Relaxed structures from a DFT study of an ordered monolayer of the aminosilane C14H16F17NSi (O-H* + R-SiMe2(NMe2) → O-SiMe2R* + HNMe2, R = 1H,1H,2H,2H-perfluorodecyl) on α-quartz SiO2(0001) with 9.7 geminal silanols per nm²

They can include metastable forms, forms that only their symmetry keeps from distorting, and reference structures, such as a clean host or a free molecule. Many lattices were held, and may come from another functional. Learned potentials proposed many of the starting structures, and made any amorphous part.

A slab (24 C, 34 F, 30 H, 36 O and 17 Si atoms), relaxed in rev-vdW-DF2 with the first 24 atoms held:
141
Lattice="-8.2789 -1.5933 0 5.5193 -6.3731 0 0 0 48" pbc="T T F"
H -2.756 -7.263 1.009
O -2.461 -6.338 1
H 0.924 -4.077 1.009
O 1.218 -3.152 1
H -3.676 -2.483 1.009
O -3.381 -1.558 1
H -0.725 -6.367 1.192
H -5.324 -4.774 1.192
H -1.645 -1.588 1.192
O 0.182 -6.099 1.441
O -4.417 -4.506 1.441
O -0.738 -1.32 1.441
Si 1.347 -6.998 2.098
Si -3.253 -5.405 2.098
Si 0.427 -2.218 2.098
O 2.318 -5.86 2.697
O -2.282 -4.266 2.697
O -6.881 -2.673 2.697
O -3.629 -6.429 3.291
O 0.051 -3.242 3.291
O -4.549 -1.649 3.291
Si 3.385 -5.634 3.89
Si -1.215 -4.04 3.89
Si -5.814 -2.447 3.89
O -0.724 -5.453 4.53
O -5.278 -3.866 4.477
O -1.66 -0.695 4.488
O 2.71 -4.819 5.122
O -1.946 -3.221 5.099
O -6.508 -1.609 5.114
Si 2.657 -3.303 5.688
Si -2 -1.719 5.708
Si -1.022 -6.484 5.76
O 1.139 -3.063 6.215
O -3.45 -1.466 6.387
O -2.476 -6.213 6.451
O 0.099 -6.266 6.928
O -4.566 -4.684 6.911
O -0.897 -1.513 6.887
Si 0.456 -2.214 7.418
Si 1.379 -7.002 7.609
Si -3.244 -5.336 7.598
O -6.805 -2.655 7.93
O -2.282 -4.155 8.191
O 2.428 -5.945 8.264
O 0.158 -3.207 8.674
O -4.561 -1.624 8.833
O -3.653 -6.27 8.872
Si -1.076 -4.07 9.296
Si -5.867 -2.492 9.254
Si 3.478 -5.663 9.477
O -0.472 -5.498 9.725
O -5.276 -3.889 9.838
H -0.946 -6.327 9.993
O -1.162 -0.567 10.02
H 2.461 -3.074 10.078
H -1.472 -1.492 10.212
H -7.73 -1.82 10.32
O -6.75 -1.634 10.364
O -1.558 -3.172 10.601
O 2.711 -4.956 10.742
H -3.488 -5.502 11.337
H -3.53 -1.479 11.556
H -4.651 -2.821 11.759
H -0.075 -5.045 12.004
H 0.478 -6.699 12.094
H -1.93 -5.995 12.07
C -2.768 -5.29 12.139
Si -2.29 -3.502 12.086
C -3.75 -2.361 12.174
Si 2.306 -4.982 12.384
H 1.61 -2.572 12.391
C 0.6 -5.711 12.546
H -1.95 -0.623 12.804
C 2.239 -3.225 13.021
H -3.268 -5.461 13.101
H -5.052 -4.357 13.1
H -3.972 -2.021 13.197
C 3.508 -6.056 13.368
H 4.538 -5.677 13.382
H -0.176 -3.586 13.388
C -1.151 -3.122 13.54
H 0.273 -5.762 13.598
H -0.957 -2.043 13.632
H 1.81 -3.233 14.035
C 3.035 -6.371 14.805
H -1.955 -4.748 14.782
C -1.761 -3.663 14.841
H 1.961 -6.171 14.952
H -2.335 -1.058 15.044
H -2.726 -3.188 15.082
F 3.637 -4.227 15.653
F 0.34 -4.189 15.795
F -3.153 -7.438 15.857
C 3.77 -5.591 15.878
C -0.819 -3.466 16.016
F -0.424 -2.154 16.128
C 3.19 -5.909 17.304
F 1.924 -5.409 17.3
F -1.46 -5.333 17.269
C -1.443 -3.965 17.361
F -2.739 -3.513 17.415
F -2.422 -0.892 17.448
F -4.123 -5.6 18.264
C 3.946 -5.324 18.538
F 5.149 -5.955 18.653
C -0.755 -3.558 18.711
F -0.541 -2.218 18.743
F 0.449 -4.185 18.774
F 2.078 -6.242 19.787
F -2.05 -5.222 19.789
C 3.147 -5.4 19.927
C -1.574 -3.962 19.983
F -2.627 -3.108 20.133
F 2.693 -4.145 20.186
F -1.396 -0.891 20.992
C 3.946 -5.931 21.181
F -3.112 -6.937 21.27
F -0.028 -5.177 21.307
C -0.729 -4.004 21.309
F 0.157 -2.971 21.339
F -2.748 -4.687 22.392
F 2.099 -6.506 22.571
C 3.212 -5.715 22.561
C -1.613 -3.97 22.611
F 2.829 -4.414 22.68
F -1.979 -2.689 22.883
F -0.581 -0.693 23.616
F -0.81 -5.905 23.749
C 4.08 -6.036 23.843
C -0.868 -4.552 23.859
F 0.403 -4.054 23.869
F -3.459 -6.531 24.154
F -3.02 -1.102 24.994
C 3.233 -6.353 25.123
C -1.515 -4.191 25.249
F -2.862 -4.124 25.17
F 2.404 -5.317 25.389
F -1.046 -3.003 25.685
F 4.08 -6.507 26.165
F -1.178 -5.138 26.152

A slab (24 C, 34 F, 30 H, 36 O and 17 Si atoms), relaxed in rev-vdW-DF2 with the first 24 atoms held:
141
Lattice="-8.2789 -1.5933 0 5.5193 -6.3731 0 0 0 48" pbc="T T F"
H -2.756 -7.263 1.009
O -2.461 -6.338 1
H 0.924 -4.077 1.009
O 1.218 -3.152 1
H -3.676 -2.483 1.009
O -3.381 -1.558 1
H -0.725 -6.367 1.192
H -5.324 -4.774 1.192
H -1.645 -1.588 1.192
O 0.182 -6.099 1.441
O -4.417 -4.506 1.441
O -0.738 -1.32 1.441
Si 1.347 -6.998 2.098
Si -3.253 -5.405 2.098
Si 0.427 -2.218 2.098
O 2.318 -5.86 2.697
O -2.282 -4.266 2.697
O -6.881 -2.673 2.697
O -3.629 -6.429 3.291
O 0.051 -3.242 3.291
O -4.549 -1.649 3.291
Si 3.385 -5.634 3.89
Si -1.215 -4.04 3.89
Si -5.814 -2.447 3.89
O -0.682 -5.46 4.479
O -5.337 -3.882 4.485
O -1.646 -0.672 4.53
O 2.652 -4.814 5.097
O -1.907 -3.2 5.114
O -6.489 -1.634 5.122
Si -1.023 -6.491 5.69
Si 2.601 -3.312 5.705
Si -1.939 -1.702 5.762
O -2.539 -6.255 6.221
O 1.152 -3.054 6.384
O -3.39 -1.434 6.461
O 0.035 -6.279 6.91
O -4.576 -4.7 6.884
O -0.812 -1.478 6.924
Si -3.223 -5.399 7.419
Si 1.357 -6.926 7.603
Si 0.467 -2.214 7.606
O -2.207 -4.241 7.92
O 2.316 -5.737 8.186
O -6.76 -2.754 8.265
O -3.523 -6.383 8.682
O 0.043 -3.211 8.826
O -4.568 -1.479 8.885
Si -1.265 -4.077 9.241
Si 3.518 -5.656 9.295
Si -5.707 -2.481 9.481
O -1.397 -0.715 9.71
O -0.674 -5.481 9.814
O -4.819 -3.761 10.001
H -1.871 -1.538 9.994
H -1.24 -6.241 10.051
H -5.137 -4.679 10.208
H -3.125 -3.415 10.314
O -2.145 -3.227 10.358
O 3.035 -4.765 10.601
O -6.476 -1.808 10.759
H 1.017 -7.011 11.497
H 0.004 -4.226 11.609
H 1.186 -2.912 11.627
H -0.502 -1.862 12.008
H -1.096 -0.219 12.021
Si 2.303 -5.013 12.101
C 0.876 -3.833 12.141
H -2.914 -1.138 12.145
C 1.787 -6.788 12.248
H -2.241 -5.743 12.179
Si -6.98 -1.739 12.365
C -0.395 -0.897 12.509
C -1.554 -6.301 12.837
H -0.575 -5.815 12.782
H 1.352 -6.924 13.248
H 0.561 -3.568 13.162
H -4.344 -5.181 13.391
H -5.842 -3.708 13.367
C 3.449 -4.567 13.528
H 4.255 -5.304 13.575
C -5.87 -2.638 13.605
H -4.829 -2.296 13.565
H -0.694 -1.018 13.565
H -1.924 -6.178 13.868
H 1.865 -5.345 14.867
C 2.674 -4.596 14.858
C -6.465 -2.441 15.023
H 2.21 -3.624 15.069
H -7.215 -1.632 15.069
H 1.286 -1.749 15.366
F 0.731 -7.276 15.692
F 3.959 -6.284 15.932
F -3.53 -5.808 15.978
C 3.582 -4.951 16.022
C -5.426 -2.079 16.066
F -4.436 -3.032 16.154
F 1.725 -5.422 17.406
C 2.888 -4.712 17.401
F 2.537 -3.393 17.438
F -1.119 -6.968 17.458
C -6.073 -1.844 17.48
F -7.082 -2.759 17.629
F -4.02 -1.203 18.502
F 4.162 -6.334 18.617
F -3.445 -5.805 18.618
C 3.746 -5.035 18.676
C -5.137 -1.933 18.74
F -4.738 -3.217 18.927
F -0.461 -6.463 20.046
C 3.027 -4.823 20.062
F 2.532 -3.561 20.093
F -7.101 -2.001 20.08
C -5.852 -1.445 20.064
F 1.978 -5.68 20.158
F -3.134 -6.051 21.107
C 3.948 -5.068 21.318
F -3.791 -1.672 21.297
F 4.148 -6.416 21.421
C -5.132 -1.887 21.394
F -5.351 -3.22 21.536
F -1.524 -7.507 22.562
F 2.048 -4.219 22.568
C 3.375 -4.511 22.698
C -5.693 -1.202 22.691
F 0.309 -6.307 22.792
F -4.219 -4.966 22.996
F 2.729 -6.536 23.781
C 3.536 -5.454 23.931
F 4.818 -5.889 24.01
F -6.217 -3.105 24.026
F -4.096 -2.43 23.998
C -5.395 -2.014 24.008
C 3.222 -4.773 25.31
F 2.005 -4.19 25.314
C -5.639 -1.278 25.37
F -1.405 -7.26 25.486
F 0.67 -6.571 25.518
F -4.126 -5.434 25.607
F 3.26 -5.726 26.27
F -5.361 -2.154 26.364

A slab (24 C, 34 F, 30 H, 36 O and 17 Si atoms), relaxed in rev-vdW-DF2 with the first 24 atoms held:
141
Lattice="-8.2789 -1.5933 0 5.5193 -6.3731 0 0 0 48" pbc="T T F"
H -2.756 -7.263 1.009
O -2.461 -6.338 1
H 0.924 -4.077 1.009
O 1.218 -3.152 1
H -3.676 -2.483 1.009
O -3.381 -1.558 1
H -0.725 -6.367 1.192
H -5.324 -4.774 1.192
H -1.645 -1.588 1.192
O 0.182 -6.099 1.441
O -4.417 -4.506 1.441
O -0.738 -1.32 1.441
Si 1.347 -6.998 2.098
Si -3.253 -5.405 2.098
Si 0.427 -2.218 2.098
O 2.318 -5.86 2.697
O -2.282 -4.266 2.697
O -6.881 -2.673 2.697
O -3.629 -6.429 3.291
O 0.051 -3.242 3.291
O -4.549 -1.649 3.291
Si 3.385 -5.634 3.89
Si -1.215 -4.04 3.89
Si -5.814 -2.447 3.89
O -0.679 -5.446 4.501
O -5.337 -3.872 4.511
O -1.653 -0.696 4.484
O 2.696 -4.828 5.122
O -1.949 -3.226 5.099
O -6.489 -1.593 5.111
Si -0.985 -6.464 5.737
Si 2.631 -3.323 5.722
Si -1.994 -1.72 5.703
O 1.134 -3.137 6.337
O -2.447 -6.162 6.378
O -3.442 -1.451 6.381
O 0.118 -6.232 6.922
O -4.553 -4.707 6.906
O -0.893 -1.522 6.882
Si 0.431 -2.222 7.485
Si 1.397 -6.972 7.599
Si -3.209 -5.338 7.56
O -6.822 -2.64 7.931
O -2.28 -4.153 8.19
O 2.456 -5.926 8.265
O -3.519 -6.369 8.787
O 0.059 -3.112 8.808
O -4.566 -1.578 8.821
Si -5.832 -2.512 9.222
Si 3.574 -5.679 9.427
Si -1.162 -4.038 9.378
O -5.17 -3.92 9.658
O -0.488 -5.447 9.809
H -0.969 -6.285 10.013
H 2.647 -3.108 10.026
O -1.167 -0.629 10.012
H -1.578 -1.492 10.269
H -7.67 -1.94 10.368
O -6.698 -1.734 10.401
O 2.938 -4.848 10.685
O -1.792 -3.248 10.699
H 0.691 -6.813 11.449
H 0.317 -3.618 11.786
H -2.293 -6.164 11.919
H -4.557 -4.453 11.913
H -4.565 -2.696 11.976
H -3.252 -1.053 11.97
C 1.467 -6.712 12.216
Si 2.281 -5.05 12.219
H 1.722 -2.626 12.196
Si -2.284 -3.704 12.266
H -0.689 -5.623 12.445
C -4.126 -3.592 12.422
C 1.195 -3.559 12.439
C -1.762 -5.47 12.591
H 1.048 -7.007 13.191
H -0.703 -1.99 13.33
H 4.296 -5.863 13.482
H -4.41 -3.615 13.49
H 0.863 -3.47 13.481
H -2.008 -5.766 13.621
H -4.179 -5.718 13.594
C 3.546 -5.066 13.619
C -1.607 -2.549 13.612
H -2.396 -1.806 13.81
H -0.464 -3.978 14.836
C -1.373 -3.36 14.9
C 2.872 -5.224 15.001
H 1.806 -4.938 15.007
H -2.205 -4.049 15.107
H 2.907 -6.27 15.331
F -3.383 -5.862 15.874
F -0.435 -1.393 15.871
F -5.227 -4.656 16.024
C 3.527 -4.362 16.078
C -1.276 -2.464 16.117
F -2.536 -1.949 16.372
F 0.604 -3.433 17.101
C -0.713 -3.198 17.381
C 3.338 -4.96 17.512
F -1.331 -4.414 17.485
F 4.222 -5.998 17.564
F 2.077 -5.479 17.621
F -3.586 -4.845 18.467
C -4.676 -5.611 18.745
C -0.804 -2.447 18.76
F -2.024 -1.839 18.835
F 0.188 -1.511 18.779
F 2.538 -3.193 18.924
F -3.281 -7.164 19.869
F 0.34 -4.216 19.944
C 3.873 -4.832 20.063
C -0.685 -3.33 20.057
F 2.803 -5.669 20.227
F -1.846 -4.026 20.176
F -4.44 -4.281 21.209
F -1.276 -1.355 21.246
C -4.153 -5.601 21.406
C -0.505 -2.468 21.369
F 0.797 -2.083 21.475
F -2.838 -5.739 21.717
F 1.998 -4.266 22.393
C 3.311 -4.51 22.639
F -0.572 -4.485 22.687
C -0.977 -3.184 22.695
F -2.343 -3.142 22.717
F 3.488 -5.852 22.771
C -4.563 -5.465 24.013
F -4.858 -4.139 23.993
C -0.482 -2.505 24.019
F -0.737 -1.171 23.959
F -3.221 -5.602 24.213
F 0.86 -2.667 24.15
F 1.805 -5.071 24.956
C 3.017 -4.557 25.262
C -1.144 -3.039 25.335
F -1.004 -4.378 25.44
F -2.455 -2.723 25.387
F 3.789 -5.561 25.729
F 2.869 -3.639 26.241
F -0.521 -2.455 26.384

A slab (24 C, 34 F, 34 H, 48 O and 22 Si atoms), relaxed in rev-vdW-DF2 with the first 32 atoms held:
162
Lattice="1.8398 -9.5597 0 8.2789 1.5933 0 0 0 48" pbc="T T F"
H 1.844 -8.857 1.009
O 2.138 -7.931 1
H 5.523 -5.67 1.009
O 5.818 -4.745 1
H 0.924 -4.077 1.009
O 1.219 -3.152 1
H 4.603 -0.89 1.009
O 4.898 0.035 1
H 3.874 -7.961 1.192
H 7.554 -4.774 1.192
H 2.955 -3.181 1.192
H 6.634 0.006 1.192
O 4.781 -7.693 1.441
O 8.461 -4.506 1.441
O 3.861 -2.913 1.441
O 7.541 0.274 1.441
Si 5.946 -8.591 2.098
Si 1.347 -6.998 2.098
Si 5.026 -3.811 2.098
Si 0.427 -2.218 2.098
O 6.917 -7.453 2.697
O 2.318 -5.86 2.697
O 5.997 -2.673 2.697
O 1.398 -1.08 2.697
O 9.25 -6.429 3.291
O 4.65 -4.835 3.291
O 8.33 -1.649 3.291
O 3.73 -0.056 3.291
Si 7.984 -7.227 3.89
Si 3.385 -5.634 3.89
Si 7.064 -2.447 3.89
Si 2.465 -0.854 3.89
O 3.871 -7.057 4.499
O 7.588 -3.867 4.492
O 2.913 -2.288 4.503
O 6.626 0.895 4.476
O 7.318 -6.404 5.126
O 2.684 -4.82 5.118
O 6.359 -1.637 5.107
O 1.781 -0.01 5.118
Si 3.593 -8.068 5.745
Si 7.279 -4.891 5.721
Si 2.616 -3.318 5.729
Si 6.316 -0.13 5.702
O 5.787 -4.656 6.324
O 4.837 0.08 6.341
O 1.146 -3.137 6.409
O 2.16 -7.806 6.474
O 4.742 -7.817 6.879
O 8.375 -4.668 6.91
O 3.746 -3.069 6.876
O 7.428 0.114 6.863
Si 6.034 -8.561 7.519
Si 5.098 -3.735 7.477
Si 0.433 -2.197 7.54
Si 1.406 -6.912 7.617
O 6.144 -2.601 7.974
O 1.504 -1.063 8.009
O 7.159 -7.532 8.069
O 2.406 -5.772 8.219
O 4.724 -4.635 8.78
O 3.744 0.119 8.814
O 9.266 -6.247 8.898
O 8.275 -1.396 8.893
Si 7.038 -2.382 9.343
Si 2.466 -0.762 9.283
Si 7.981 -7.111 9.413
Si 3.511 -5.528 9.396
O 4.288 -6.868 9.926
O 7.805 -3.691 9.914
O 3.182 -2.046 9.973
H 3.865 -7.744 10.143
H 5.999 -6.447 10.248
H 7.326 -4.513 10.187
H 2.793 -2.929 10.183
H 0.606 0.087 10.229
H 5.091 -1.733 10.26
O 1.582 0.171 10.337
O 6.773 1.237 10.306
O 6.963 -6.217 10.358
O 6.054 -1.709 10.467
O 2.856 -4.699 10.645
H 8.642 -0.614 11.455
H 6.134 -8.668 11.957
Si 6.785 0.958 11.982
Si 3.009 -4.677 12.338
H 8.849 -3.107 12.257
H 1.864 -8.269 12.354
C 8.055 -0.362 12.352
H 8.419 -6.206 12.526
H 5.293 -5.646 12.52
H 4.558 -2.76 12.487
H 4.064 -6.942 12.647
H 2.87 -2.177 12.588
H 4.982 -0.587 12.638
C 5.07 0.51 12.644
C 9.161 -6.989 12.747
H 7.563 -1.282 12.695
H 1.204 -6.193 12.93
C 4.294 -5.901 12.914
C 3.553 -2.988 12.876
C 1.301 -5.099 12.979
H 0.476 -1.601 13.127
H 9.259 -7.067 13.84
F 6.936 -3.334 13.834
F 2.516 0.432 13.773
H 6.506 -7.411 14.046
H 4.35 -5.836 14.013
H 3.622 -2.995 13.975
C 6.645 -8.502 14.064
C 0.966 -4.627 14.399
H 0.95 -3.527 14.47
C 3.575 0.415 14.676
C 7.884 -3.561 14.82
H 5.64 0.846 14.757
F 7.94 -4.935 14.991
F 3.832 -0.912 14.966
H 1.693 -4.991 15.145
F 2.586 -8.056 15.579
F 5.14 -3.804 15.763
F 7.003 -1.615 15.835
F 4.973 -7.15 15.944
C 4.882 -8.516 16.007
F 1.307 -0.617 15.964
C 7.323 -2.917 16.129
C 3.388 -8.881 16.326
C 6.087 -3.651 16.745
F 3.837 0.618 17.036
F 8.313 -2.908 17.079
F 9.091 -7.917 17.173
F 6.504 -4.883 17.154
F 3.068 -3.099 17.422
F 9.302 -5.769 17.714
F 5.199 -1.642 17.742
C 2.979 -8.723 17.831
C 9.699 -7.037 18.028
C 5.391 -2.968 17.977
F 4.067 -4.968 18.079
F 3.545 -7.588 18.331
C 3.988 -3.622 18.289
F 1.616 -0.236 18.525
F 6.971 -7.108 18.697
F 6.211 -3.103 19.061
F 1.734 -4.989 19.373
F 1.187 -2.837 19.375
C 9.221 -7.362 19.485
F 7.433 0.845 19.668
C 7.762 -6.869 19.785
C 3.481 -3.392 19.752
F 7.792 -5.529 20.029
C 1.975 -3.78 19.962
F 3.642 -2.073 20.068
F 1.791 -8.357 20.372
F 4.24 -4.148 20.6
F 4.938 0.711 20.73
C 7.08 -7.563 21.008
F 5.933 -6.905 21.294
C 1.532 -3.897 21.457
F 8.466 -2.437 21.497
F 2.088 -4.976 22.048
F 7.892 -7.52 22.089
F 1.882 -2.786 22.145

A slab (24 C, 34 F, 34 H, 48 O and 22 Si atoms), relaxed in rev-vdW-DF2 with the first 32 atoms held:
162
Lattice="-1.8398 9.5597 0 -9.1988 3.1866 0 0 0 48" pbc="T T F"
H -4.596 2.296 1.009
O -4.301 3.221 1
H -9.195 3.89 1.009
O -8.9 4.815 1
H -5.516 7.076 1.009
O -5.221 8.001 1
H -10.115 8.669 1.009
O -9.82 9.595 1
H -2.565 3.192 1.192
H -7.164 4.786 1.192
H -3.485 7.972 1.192
H -8.084 9.565 1.192
O -1.658 3.46 1.441
O -6.257 5.053 1.441
O -2.578 8.24 1.441
O -7.177 9.833 1.441
Si -0.493 2.562 2.098
Si -5.092 4.155 2.098
Si -1.413 7.341 2.098
Si -6.012 8.935 2.098
O -4.122 5.293 2.697
O -8.721 6.887 2.697
O -5.041 10.073 2.697
O -9.641 11.666 2.697
O -0.869 1.538 3.291
O -5.468 3.131 3.291
O -1.789 6.317 3.291
O -6.388 7.911 3.291
Si -2.135 0.739 3.89
Si -6.734 2.333 3.89
Si -3.054 5.519 3.89
Si -7.654 7.112 3.89
O -2.542 4.094 4.488
O -7.186 5.681 4.492
O -3.464 8.878 4.499
O -8.094 10.466 4.496
O -2.824 1.56 5.112
O -7.449 3.155 5.112
O -3.719 6.338 5.121
O -8.359 7.943 5.114
Si -2.874 3.067 5.71
Si -7.51 4.662 5.72
Si -3.767 7.844 5.722
Si -8.392 9.449 5.733
O -4.376 3.296 6.293
O -5.27 8.028 6.315
O -8.965 4.92 6.401
O -9.823 9.725 6.453
O -1.803 3.291 6.921
O -6.396 4.89 6.883
O -2.677 8.085 6.915
O -7.247 9.671 6.868
Si -5.054 4.2 7.465
Si -5.941 8.939 7.483
Si -9.681 5.795 7.583
Si -10.576 10.591 7.618
O -4.004 5.328 7.963
O -4.846 10.017 7.991
O -8.664 6.93 8.163
O -9.592 11.73 8.255
O -5.415 3.291 8.766
O -6.351 8.037 8.775
O -0.871 1.69 8.872
O -1.811 6.458 8.87
Si -2.126 0.752 9.339
Si -3.103 5.565 9.309
Si -6.606 2.379 9.395
Si -7.59 7.167 9.366
O -7.65 10.582 9.841
O -6.847 5.829 9.939
O -2.512 4.236 10.012
H -2.925 3.334 10.073
O -3.311 9.053 10.102
H -8.044 9.718 10.13
H -7.26 4.966 10.179
H -3.72 8.157 10.24
H -5.917 10.959 10.224
O -3.12 1.653 10.319
H -4.996 6.255 10.303
O -4.031 6.466 10.348
O -8.265 8.041 10.577
O -7.21 3.173 10.703
H -0.783 2.695 11.191
H -10.116 9.995 11.452
H -2.061 5.64 12.125
Si -8.96 7.889 12.125
C -9.707 6.166 12.219
C -10.244 9.232 12.235
H -4.63 2.135 12.32
Si -6.868 3.189 12.37
H -5.081 4.907 12.399
H -8.915 5.472 12.535
H -6.66 5.707 12.505
H -7.715 10.441 12.461
H -2.581 3.416 12.726
C -6.094 4.826 12.829
H -1.658 8.424 12.81
C -7.438 11.449 12.783
H -2.111 1.734 13.007
H -6.611 8.297 12.973
C -1.759 2.775 13.085
H -9.156 3.747 13.21
H -10.191 9.711 13.219
C -10.326 12.441 13.295
C -7.596 8.072 13.417
H -5.983 4.879 13.926
H -7.273 11.423 13.871
H -7.495 7.147 14.004
H -7.832 8.874 14.132
C -1.558 3.085 14.555
F -1.209 4.413 14.736
C -10.061 12.148 14.778
H -9.266 11.397 14.917
F -3.791 3.736 15.014
F -3.298 1.562 15.073
F -0.52 2.34 15.091
F -2.358 7.13 15.089
H -7.891 3.501 15.3
F -3.204 9.164 15.279
C -2.843 2.813 15.399
C -2.072 8.415 15.518
F -5.006 2.108 16.982
C -2.716 2.872 16.954
C -1.825 8.378 17.059
F -2.041 3.999 17.314
F -9.896 10.808 17.275
F -1.999 1.785 17.36
F -8.923 3.291 17.454
F -3.232 6.528 17.531
C -4.115 2.865 17.695
F -4.591 4.141 17.755
F -4.089 8.557 17.805
C -2.965 7.795 17.957
F -5.767 10.481 19.039
C -4.033 2.277 19.145
F -6.408 2.534 19.29
C -2.615 7.735 19.488
F -1.653 6.78 19.672
F -2.917 2.775 19.755
F -4.608 6.437 19.817
F -2.121 8.942 19.884
C -5.274 2.6 20.047
C -3.842 7.395 20.412
F -5.147 3.869 20.532
F -4.595 8.521 20.562
F -7.83 10.017 20.814
C -7.272 11.177 21.258
F -2.981 5.586 21.708
C -3.407 6.877 21.832
F -6.042 10.905 21.789
F -7.447 2.748 21.905
F -2.369 7.644 22.277
F -5.642 6.292 22.425
C -8.169 11.739 22.41
C -4.535 6.927 22.913
F -5.66 3.099 23.134
F -4.848 8.228 23.178
F -8.526 10.724 23.228
F -3.897 4.952 24.15
C -4.163 6.267 24.282
F -3.085 6.878 24.825
F -5.213 6.412 25.123

A slab (24 C, 34 F, 34 H, 48 O and 22 Si atoms), relaxed in rev-vdW-DF2 with the first 32 atoms held:
162
Lattice="1.8398 -9.5597 0 8.2789 1.5933 0 0 0 48" pbc="T T F"
H 1.844 -8.857 1.009
O 2.138 -7.931 1
H 5.523 -5.67 1.009
O 5.818 -4.745 1
H 0.924 -4.077 1.009
O 1.219 -3.152 1
H 4.603 -0.89 1.009
O 4.898 0.035 1
H 3.874 -7.961 1.192
H 7.554 -4.774 1.192
H 2.955 -3.181 1.192
H 6.634 0.006 1.192
O 4.781 -7.693 1.441
O 8.461 -4.506 1.441
O 3.861 -2.913 1.441
O 7.541 0.274 1.441
Si 5.946 -8.591 2.098
Si 1.347 -6.998 2.098
Si 5.026 -3.811 2.098
Si 0.427 -2.218 2.098
O 6.917 -7.453 2.697
O 2.318 -5.86 2.697
O 5.997 -2.673 2.697
O 1.398 -1.08 2.697
O 9.25 -6.429 3.291
O 4.65 -4.835 3.291
O 8.33 -1.649 3.291
O 3.73 -0.056 3.291
Si 7.984 -7.227 3.89
Si 3.385 -5.634 3.89
Si 7.064 -2.447 3.89
Si 2.465 -0.854 3.89
O 3.882 -7.082 4.413
O 7.533 -3.877 4.491
O 2.949 -2.277 4.527
O 6.609 0.907 4.522
O 7.306 -6.408 5.119
O 2.72 -4.831 5.132
O 6.355 -1.614 5.115
O 1.796 -0.022 5.123
Si 3.613 -8.057 5.684
Si 7.251 -4.905 5.722
Si 2.677 -3.328 5.745
Si 6.313 -0.116 5.757
O 2.149 -7.811 6.344
O 5.773 -4.743 6.381
O 1.185 -3.169 6.382
O 4.897 0.147 6.522
O 4.758 -7.721 6.784
O 8.387 -4.632 6.856
O 3.789 -3.126 6.925
O 7.469 0.079 6.896
Si 1.441 -6.902 7.491
Si 0.505 -2.222 7.512
Si 5.998 -8.398 7.584
Si 5.085 -3.875 7.571
O 1.609 -1.141 7.983
O 2.459 -5.77 8.056
O 6.213 -2.827 8.09
O 7.035 -7.296 8.166
O 9.32 -6.181 8.788
O 8.342 -1.5 8.849
O 4.675 -4.75 8.885
O 3.528 0.416 8.88
Si 2.404 -0.665 9.331
Si 7.991 -6.866 9.437
Si 3.292 -5.439 9.426
Si 6.903 -2.11 9.363
H 1.522 -4.077 9.835
O 5.9 -0.925 9.882
O 3.38 -1.808 10.002
H 4.94 -1.21 9.979
O 2.403 -4.276 10.229
H 3.043 -2.721 10.225
H 0.361 -0.071 10.223
H 6.351 0.533 10.19
O 8.609 -8.119 10.275
O 3.602 -6.675 10.404
H 7.201 -4.895 10.388
O 1.332 -0.118 10.406
O 7.231 -5.875 10.473
O 7.219 -3.083 10.642
H 6.312 -7.699 11.732
H 8.018 -0.162 11.696
H 3.463 0.368 11.805
H 1.155 -2.82 11.94
Si 3.907 -7.116 12.012
C 5.433 -8.171 12.191
H 1.506 -7.753 12.162
H 4.84 -2.599 12.235
Si 7.309 -2.488 12.264
C 8.416 -0.997 12.287
H 2.571 -9.108 12.521
H 5.056 -4.989 12.469
H 5.386 -0.962 12.618
C 2.411 -8.039 12.727
H 9.015 -4.138 12.834
C 5.565 -2.028 12.84
C 4.197 -5.511 12.926
H 3.326 -4.839 12.886
H 7.409 -4.783 13.241
H 5.64 -8.259 13.273
C 8.031 -3.877 13.254
H 8.499 -0.637 13.323
F 3.012 -2.653 13.748
F 8.165 -6.909 13.816
H 4.44 -5.696 13.985
C 2.157 -7.851 14.23
H 8.18 -3.567 14.302
C 5.302 -2.304 14.33
H 1.971 -6.797 14.485
H 5.544 -3.35 14.585
C 9.233 -7.074 14.683
C 3.841 -2.085 14.697
F 3.519 -0.739 14.739
F 7.685 1.133 14.669
H 3.015 -8.187 14.84
H 5.908 -1.657 14.987
F 1.13 -2.463 15.511
F 6.424 -6.191 15.748
F 6.965 -8.351 15.815
F 3.611 -4.058 15.988
C 8.708 -6.743 16.121
C 3.452 -2.694 16.075
F 8.817 -5.395 16.339
C 7.212 -7.129 16.369
C 1.991 -2.399 16.57
F 9.496 -7.389 17.037
F 1.182 -4.59 17.008
F 4.327 -2.221 17.016
F 4.593 -7.715 17.082
F 1.951 -1.137 17.091
F 7.602 -0.798 17.528
C 1.48 -3.417 17.645
C 6.791 -7.195 17.88
F 4.925 -5.717 18.006
C 5.239 -7.043 18.085
F 6.976 -3.202 18.25
F 7.19 -8.397 18.385
C 8.479 -1.355 18.416
F 7.416 -6.197 18.572
F 2.475 -3.638 18.55
F 2.527 -6.933 18.733
C 7.742 -2.528 19.159
F 0.569 -2.006 19.329
F 4.647 -8.96 19.375
C 4.718 -7.599 19.456
F 8.669 -3.39 19.673
C 3.306 -7.037 19.851
F 4.815 -3.262 19.892
F 6.141 -0.929 19.941
F 2.052 -9.035 20.3
C 6.83 -2.04 20.335
F 5.605 -7.261 20.437
F 3.467 -5.798 20.394
C 5.781 -3.093 20.817
C 2.527 -7.916 20.884
F 6.38 -4.283 21.057
F 1.483 -7.207 21.367
F 7.62 -1.721 21.399
F 3.336 -8.26 21.914
F 5.21 -2.652 21.96
